Relaxed structures: Fm-3m NaCl(100) on Pm-3m LaAlO3(110)

4 cells of NaCl(100) on 3 of LaAlO3(110), with [011] along [001]; the film is strained by +2.0% and −3.8% in the plane and +0.5% along its normal. The learned potential PET-MAD placed the film on the substrate, for up to three pairs of terminations. DFT then relaxed up to 6 Å on each side of the interface, with the rest of the substrate held and the rest of the film rigid, and the same atoms of each slab alone.

The interface (21 Al, 28 Cl, 21 La, 28 Na and 63 O atoms), relaxed in r2SCAN+rVV10:
161
Lattice="3.7748 0 0 0 16.0153 0 0 0 50.4" pbc="T T F"
O 1.888 4.324 6.61
O 1.888 9.662 6.61
O 1.888 15 6.61
O 0.001 2.529 7.51
O 0.001 7.867 7.51
O 0.001 13.205 7.51
La 0.001 5.275 7.574
La 0.001 10.613 7.574
La 0.001 15.952 7.574
Al 1.889 2.825 7.683
Al 1.889 8.163 7.683
Al 1.889 13.501 7.683
O 1.889 1.278 8.818
O 1.889 6.617 8.818
O 1.889 11.955 8.818
O 1.887 3.895 9.136
O 1.887 9.234 9.136
O 1.887 14.572 9.136
O 0 0.019 10.294
Al 1.888 0.004 10.293
La 3.773 2.647 10.319
Al 1.888 5.342 10.293
O 0 5.357 10.294
La 3.773 7.986 10.319
O 0 10.696 10.294
Al 1.888 10.68 10.293
La 3.773 13.324 10.319
O 1.888 1.38 11.587
O 1.888 6.718 11.587
O 1.888 12.057 11.587
O 1.89 4.064 11.702
O 1.89 9.403 11.702
O 1.89 14.741 11.702
La 0 0 12.97
O 0 2.669 12.97
Al 1.887 2.669 12.97
La 0 5.338 12.97
O 0 8.008 12.97
Al 1.887 8.008 12.97
La 0 10.677 12.97
O 0 13.346 12.97
Al 1.887 13.346 12.97
O 1.887 1.335 14.304
O 1.887 4.004 14.304
O 1.887 6.673 14.304
O 1.887 9.342 14.304
O 1.887 12.011 14.304
O 1.887 14.681 14.304
O 0 0 15.639
Al 1.887 0 15.639
La 0 2.669 15.639
O 0 5.338 15.639
Al 1.887 5.338 15.639
La 0 8.008 15.639
O 0 10.677 15.639
Al 1.887 10.677 15.639
La 0 13.346 15.639
O 1.887 1.335 16.974
O 1.887 4.004 16.974
O 1.887 6.673 16.974
O 1.887 9.342 16.974
O 1.887 12.011 16.974
O 1.887 14.681 16.974
La 0 0 18.308
O 0 2.669 18.308
Al 1.887 2.669 18.308
La 0 5.338 18.308
O 0 8.008 18.308
Al 1.887 8.008 18.308
La 0 10.677 18.308
O 0 13.346 18.308
Al 1.887 13.346 18.308
O 1.887 4.067 19.585
O 1.887 9.414 19.565
O 1.887 14.759 19.573
O 1.887 1.4 19.732
O 1.887 6.725 19.711
O 1.887 12.078 19.709
La 0 13.323 20.947
O 0 0.035 21.012
Al 1.887 0.004 21.01
La 0 2.641 20.992
Al 1.887 5.329 20.999
O 0 5.35 21.006
La 0 7.992 20.956
O 0 10.709 20.968
Al 1.887 10.675 20.983
O 1.887 9.229 22.116
O 1.887 14.556 22.126
O 1.887 3.872 22.166
O 1.888 6.577 22.491
O 1.888 11.892 22.492
O 1.888 1.232 22.564
Al 1.888 8.148 23.535
Al 1.888 13.444 23.518
Al 1.888 2.834 23.633
O 0 7.921 23.608
O 0 13.215 23.64
La 0.001 5.334 23.749
O 0 2.541 23.799
La 0 10.616 23.763
La 0 15.906 23.796
O 1.888 4.346 24.712
O 1.888 9.544 24.692
O 1.888 14.808 24.703
Cl 0.003 7.088 26.739
Cl 0.002 11.562 26.711
Na 1.89 13.743 26.807
Na 1.89 9.271 26.887
Na 1.89 5.109 26.999
Cl 0.002 15.7 27.083
Cl 0.002 3.3 27.296
Na 1.89 1.514 27.369
Na 0.003 7.357 29.724
Cl 1.891 9.397 29.66
Na 0.003 11.433 29.672
Cl 1.891 13.414 29.719
Na 0.003 3.416 29.942
Cl 1.891 5.421 29.853
Na 0.003 15.415 29.862
Cl 1.891 1.38 29.997
Na 1.891 1.398 32.633
Cl 0.004 3.4 32.633
Na 1.891 5.402 32.633
Cl 0.004 7.404 32.633
Na 1.891 9.406 32.633
Cl 0.004 11.408 32.633
Na 1.891 13.409 32.633
Cl 0.004 15.411 32.633
Cl 1.891 1.398 35.423
Na 0.004 3.4 35.423
Cl 1.891 5.402 35.423
Na 0.004 7.404 35.423
Cl 1.891 9.406 35.423
Na 0.004 11.408 35.423
Cl 1.891 13.409 35.423
Na 0.004 15.411 35.423
Na 1.891 1.398 38.214
Cl 0.004 3.4 38.214
Na 1.891 5.402 38.214
Cl 0.004 7.404 38.214
Na 1.891 9.406 38.214
Cl 0.004 11.408 38.214
Na 1.891 13.409 38.214
Cl 0.004 15.411 38.214
Cl 1.895 1.397 40.991
Na 0.015 3.404 41.021
Cl 1.895 5.401 40.991
Na 0.015 7.407 41.021
Cl 1.895 9.405 40.991
Na 0.015 11.411 41.021
Cl 1.895 13.409 40.991
Na 0.015 15.415 41.021
Na 1.895 1.396 43.737
Na 1.895 5.4 43.737
Na 1.895 9.403 43.737
Na 1.895 13.407 43.737
Cl 0.007 3.396 43.847
Cl 0.007 7.4 43.847
Cl 0.007 11.404 43.847
Cl 0.007 15.408 43.847

The strained slab of Fm-3m NaCl(100) alone (28 Cl and 28 Na atoms), relaxed in r2SCAN+rVV10:
56
Lattice="3.7748 0 0 0 16.0153 0 0 0 30.24" pbc="T T F"
Cl 0.013 3.395 6.699
Cl 0.015 7.399 6.7
Cl 0.014 11.403 6.702
Cl 0.013 15.408 6.697
Na 1.9 1.394 6.813
Na 1.908 5.398 6.813
Na 1.904 9.396 6.813
Na 1.902 13.402 6.817
Na 0.004 3.398 9.52
Na 0.012 7.405 9.527
Na 0.021 11.408 9.51
Na 0.011 15.411 9.519
Cl 1.896 1.396 9.551
Cl 1.895 5.403 9.554
Cl 1.901 9.404 9.553
Cl 1.901 13.41 9.552
Na 1.893 1.4 12.329
Cl 0.005 3.402 12.329
Na 1.893 5.404 12.329
Cl 0.005 7.406 12.329
Na 1.893 9.408 12.329
Cl 0.005 11.409 12.329
Na 1.893 13.411 12.329
Cl 0.005 15.413 12.329
Cl 1.893 1.4 15.119
Na 0.005 3.402 15.119
Cl 1.893 5.404 15.119
Na 0.005 7.406 15.119
Cl 1.893 9.408 15.119
Na 0.005 11.409 15.119
Cl 1.893 13.411 15.119
Na 0.005 15.413 15.119
Na 1.893 1.4 17.91
Cl 0.005 3.402 17.91
Na 1.893 5.404 17.91
Cl 0.005 7.406 17.91
Na 1.893 9.408 17.91
Cl 0.005 11.409 17.91
Na 1.893 13.411 17.91
Cl 0.005 15.413 17.91
Cl 1.897 1.399 20.686
Na 0.017 3.405 20.717
Cl 1.897 5.403 20.686
Na 0.017 7.409 20.717
Cl 1.897 9.407 20.686
Na 0.017 11.413 20.717
Cl 1.897 13.411 20.686
Na 0.017 15.417 20.717
Na 1.897 1.398 23.433
Na 1.897 5.402 23.433
Na 1.897 9.405 23.433
Na 1.897 13.409 23.433
Cl 0.009 3.398 23.543
Cl 0.009 7.402 23.543
Cl 0.009 11.406 23.543
Cl 0.009 15.41 23.543
